Relaxed surfaces of CsNi4As2 (P63/mmc)

Miller indices refer to the conventional cell with roughly a = 4.0 Å, c = 18.5 Å. A slab's termination, or an adsorbate's site, needn't be the most stable one. Unless it was free, the lattice is the bulk crystal's, which may come from another functional.

A (0001) slab (8 As, 4 Cs and 16 Ni atoms), relaxed in r2SCAN:
28
Lattice="3.9652 0 0 0 6.868 0 0 0 34.8345" pbc="T T F"
Cs 1.983 1.174 8.42
As 0 2.315 10.975
As 1.983 5.695 10.985
Ni 0 0 11.528
Ni 1.983 3.429 11.579
Ni 1.983 1.131 12.314
Ni 0 4.587 12.309
Ni 0 2.296 13.295
Ni 1.983 5.712 13.303
Ni 0 0.002 14.035
Ni 1.983 3.427 14.077
As 1.983 1.139 14.631
As 0 4.581 14.629
Cs 0 2.286 17.414
Cs 1.983 5.72 17.421
As 1.983 1.147 20.206
As 0 4.573 20.203
Ni 1.983 3.436 20.799
Ni 0 6.861 20.758
Ni 0 2.278 21.531
Ni 1.983 5.73 21.54
Ni 1.983 1.153 22.525
Ni 0 4.565 22.521
Ni 1.983 3.434 23.307
Ni 0 6.863 23.255
As 0 2.261 23.849
As 1.983 5.749 23.859
Cs 0 4.608 26.414

A (0001) slab with H added as an adsorbate (16 As, 8 Cs, 1 H and 32 Ni atoms), relaxed in r2SCAN with the first 30 atoms held:
57
Lattice="3.9652 6.868 0 -3.9652 6.868 0 0 0 34.8345" pbc="T T F"
Cs -1.983 8.042 7.17
Cs 1.983 8.042 7.17
As 0 2.315 9.725
As -1.983 5.695 9.735
As 1.983 5.695 9.735
As 0 9.183 9.725
Ni 0 0 10.278
Ni 0 6.868 10.278
Ni -1.983 10.297 10.329
Ni 1.983 10.297 10.329
Ni 0 4.587 11.059
Ni -1.983 7.999 11.064
Ni 1.983 7.999 11.064
Ni 0 11.455 11.059
Ni 0 2.296 12.045
Ni 0 9.164 12.045
Ni -1.983 5.712 12.053
Ni 1.983 5.712 12.053
Ni 0 0.002 12.785
Ni 0 6.87 12.785
Ni -1.983 10.295 12.827
Ni 1.983 10.295 12.827
As 0 4.581 13.379
As -1.983 8.007 13.381
As 1.983 8.007 13.381
As 0 11.449 13.379
Cs 0 2.286 16.164
Cs -1.983 5.72 16.171
Cs 1.983 5.72 16.171
Cs 0 9.154 16.164
As 1.983 8.005 18.94
As -0.007 4.571 19.01
As -1.983 8.024 19
As 0.007 11.439 19.01
Ni -3.929 6.845 19.402
Ni -0.036 6.845 19.402
Ni -1.983 3.452 19.478
Ni 1.983 3.449 19.588
Ni -0.03 2.241 20.167
Ni 1.983 5.819 20.194
Ni 0.03 9.109 20.167
Ni -1.983 5.71 20.391
Ni 1.983 8.071 21.27
Ni 0.223 4.433 21.355
Ni -1.983 8.198 21.352
Ni -0.223 11.301 21.355
Ni -0.01 6.837 21.915
Ni 0.01 13.705 21.915
Ni -1.983 3.537 22.022
As -0.03 2.274 22.477
As 1.983 5.693 22.498
As 0.03 9.142 22.477
As -1.983 5.821 22.668
Ni -1.983 10.221 22.987
H -1.983 10.019 24.512
Cs -0.054 4.893 25.262
Cs 0.054 11.761 25.262

A (0001) slab with H added as an adsorbate (16 As, 8 Cs, 1 H and 32 Ni atoms), relaxed in r2SCAN with the first 30 atoms held:
57
Lattice="3.9652 6.868 0 -3.9652 6.868 0 0 0 34.8345" pbc="T T F"
Cs -1.983 8.042 7.17
Cs 1.983 8.042 7.17
As 0 2.315 9.725
As -1.983 5.695 9.735
As 1.983 5.695 9.735
As 0 9.183 9.725
Ni 0 0 10.278
Ni 0 6.868 10.278
Ni -1.983 10.297 10.329
Ni 1.983 10.297 10.329
Ni 0 4.587 11.059
Ni -1.983 7.999 11.064
Ni 1.983 7.999 11.064
Ni 0 11.455 11.059
Ni 0 2.296 12.045
Ni 0 9.164 12.045
Ni -1.983 5.712 12.053
Ni 1.983 5.712 12.053
Ni 0 0.002 12.785
Ni 0 6.87 12.785
Ni -1.983 10.295 12.827
Ni 1.983 10.295 12.827
As 0 4.581 13.379
As -1.983 8.007 13.381
As 1.983 8.007 13.381
As 0 11.449 13.379
Cs 0 2.286 16.164
Cs -1.983 5.72 16.171
Cs 1.983 5.72 16.171
Cs 0 9.154 16.164
As 0 4.565 18.932
As -1.993 8.01 19.027
As 1.992 8.01 19.028
As 0 11.433 18.998
Ni 0 6.893 19.322
Ni -1.958 10.283 19.452
Ni 1.958 10.283 19.452
Ni 0 13.712 19.569
Ni 0 2.319 20.176
Ni -1.895 5.7 20.175
Ni 1.894 5.7 20.176
Ni 0 9.137 20.374
Ni -0.001 4.511 21.272
Ni 0 11.729 21.343
Ni -2.206 7.889 21.382
Ni 2.207 7.888 21.382
Ni 0 6.86 21.808
Ni -1.913 10.265 21.969
Ni 1.913 10.265 21.97
As 0 2.302 22.497
As -2.024 5.717 22.482
As 2.024 5.718 22.484
As 0 9.053 22.654
Ni 0 0.052 23.128
H 0.004 0.173 24.667
Cs -0.004 6.655 25.196
Cs -0.002 11.141 25.282

A (0001) slab with H added as an adsorbate (16 As, 8 Cs, 1 H and 32 Ni atoms), relaxed in r2SCAN with the first 30 atoms held:
57
Lattice="3.9652 6.868 0 -3.9652 6.868 0 0 0 34.8345" pbc="T T F"
Cs -1.983 8.042 7.17
Cs 1.983 8.042 7.17
As 0 2.315 9.725
As -1.983 5.695 9.735
As 1.983 5.695 9.735
As 0 9.183 9.725
Ni 0 0 10.278
Ni 0 6.868 10.278
Ni -1.983 10.297 10.329
Ni 1.983 10.297 10.329
Ni 0 4.587 11.059
Ni -1.983 7.999 11.064
Ni 1.983 7.999 11.064
Ni 0 11.455 11.059
Ni 0 2.296 12.045
Ni 0 9.164 12.045
Ni -1.983 5.712 12.053
Ni 1.983 5.712 12.053
Ni 0 0.002 12.785
Ni 0 6.87 12.785
Ni -1.983 10.295 12.827
Ni 1.983 10.295 12.827
As 0 4.581 13.379
As -1.983 8.007 13.381
As 1.983 8.007 13.381
As 0 11.449 13.379
Cs 0 2.286 16.164
Cs -1.983 5.72 16.171
Cs 1.983 5.72 16.171
Cs 0 9.154 16.164
As -1.983 7.919 18.857
As 0.055 4.584 18.987
As 1.983 8.105 18.954
As -0.055 11.452 18.987
Ni -1.983 3.578 19.492
Ni -1.983 10.186 19.518
Ni 0.046 6.871 19.557
Ni 3.919 6.871 19.557
Ni -0.105 2.315 20.275
Ni 1.983 5.572 20.283
Ni 0.105 9.183 20.275
Ni -1.983 5.864 20.361
Ni -1.983 8.232 21.162
Ni -0.062 4.608 21.324
Ni 1.983 7.801 21.261
Ni 0.062 11.476 21.324
Ni 1.983 10.081 21.936
Ni 1.983 3.563 22.061
Ni -3.794 6.912 22.075
Ni -0.171 6.912 22.075
H -1.983 7.359 22.417
As 0.052 2.313 22.605
As 1.983 5.845 22.621
As -0.052 9.181 22.605
As -1.983 5.387 22.705
Cs 0.054 4.571 25.228
Cs -0.054 11.439 25.228

A (0001) slab with CO added as an adsorbate (16 As, 1 C, 8 Cs, 32 Ni and 1 O atoms), relaxed in r2SCAN with the first 30 atoms held:
58
Lattice="3.9652 6.868 0 -3.9652 6.868 0 0 0 34.8345" pbc="T T F"
Cs -1.983 8.042 7.17
Cs 1.983 8.042 7.17
As 0 2.315 9.725
As -1.983 5.695 9.735
As 1.983 5.695 9.735
As 0 9.183 9.725
Ni 0 0 10.278
Ni 0 6.868 10.278
Ni -1.983 10.297 10.329
Ni 1.983 10.297 10.329
Ni 0 4.587 11.059
Ni -1.983 7.999 11.064
Ni 1.983 7.999 11.064
Ni 0 11.455 11.059
Ni 0 2.296 12.045
Ni 0 9.164 12.045
Ni -1.983 5.712 12.053
Ni 1.983 5.712 12.053
Ni 0 0.002 12.785
Ni 0 6.87 12.785
Ni -1.983 10.295 12.827
Ni 1.983 10.295 12.827
As 0 4.581 13.379
As -1.983 8.007 13.381
As 1.983 8.007 13.381
As 0 11.449 13.379
Cs 0 2.286 16.164
Cs -1.983 5.72 16.171
Cs 1.983 5.72 16.171
Cs 0 9.154 16.164
As 0 4.583 18.875
As -1.98 8.005 19.028
As 1.98 8.005 19.028
As 0 11.428 19.087
Ni 0 6.883 19.385
Ni -1.969 10.291 19.427
Ni 1.969 10.291 19.427
Ni 0 13.712 19.539
Ni 0 2.305 20.07
Ni -1.909 5.698 20.201
Ni 1.909 5.698 20.201
Ni 0 9.162 20.379
Ni 0 4.506 21.203
Ni -2.199 7.902 21.38
Ni 2.199 7.902 21.38
Ni 0 11.86 21.424
Ni 0 6.838 21.888
Ni -1.877 10.307 21.956
Ni 1.877 10.307 21.956
As 0 2.342 22.352
As -2.012 5.76 22.526
As 2.012 5.76 22.526
As 0 9.029 22.654
Ni 0 0.171 23.314
C 0 0.672 24.947
Cs 0 4.5 25.049
Cs 0 11.055 25.247
O 0 1.257 25.977

A (0001) slab (16 As, 8 Cs and 32 Ni atoms), relaxed in r2SCAN with the first 30 atoms held:
56
Lattice="3.9652 6.868 0 -3.9652 6.868 0 0 0 34.8345" pbc="T T F"
Cs -1.983 8.042 7.17
Cs 1.983 8.042 7.17
As 0 2.315 9.725
As -1.983 5.695 9.735
As 1.983 5.695 9.735
As 0 9.183 9.725
Ni 0 0 10.278
Ni 0 6.868 10.278
Ni -1.983 10.297 10.329
Ni 1.983 10.297 10.329
Ni 0 4.587 11.059
Ni -1.983 7.999 11.064
Ni 1.983 7.999 11.064
Ni 0 11.455 11.059
Ni 0 2.296 12.045
Ni 0 9.164 12.045
Ni -1.983 5.712 12.053
Ni 1.983 5.712 12.053
Ni 0 0.002 12.785
Ni 0 6.87 12.785
Ni -1.983 10.295 12.827
Ni 1.983 10.295 12.827
As 0 4.581 13.379
As -1.983 8.007 13.381
As 1.983 8.007 13.381
As 0 11.449 13.379
Cs 0 2.286 16.164
Cs -1.983 5.72 16.171
Cs 1.983 5.72 16.171
Cs 0 9.154 16.164
As 0 11.435 18.945
As 0 4.567 18.951
As -1.987 8.009 18.96
As 1.987 8.009 18.96
Ni 0 6.862 19.496
Ni -1.976 10.3 19.535
Ni 1.976 10.3 19.535
Ni 0 13.714 19.518
Ni 0 2.274 20.255
Ni -1.971 5.722 20.287
Ni 1.971 5.722 20.287
Ni 0 9.145 20.291
Ni 0 4.55 21.269
Ni -1.987 8.013 21.278
Ni 1.987 8.013 21.278
Ni 0 11.442 21.26
Ni 0 6.852 21.996
Ni -1.971 10.295 22.048
Ni 1.971 10.295 22.048
Ni 0 13.725 22.022
As 0 2.262 22.572
As -1.983 5.742 22.607
As 1.983 5.742 22.607
As 0 9.111 22.607
Cs 0 4.603 25.146
Cs 0 11.467 25.152
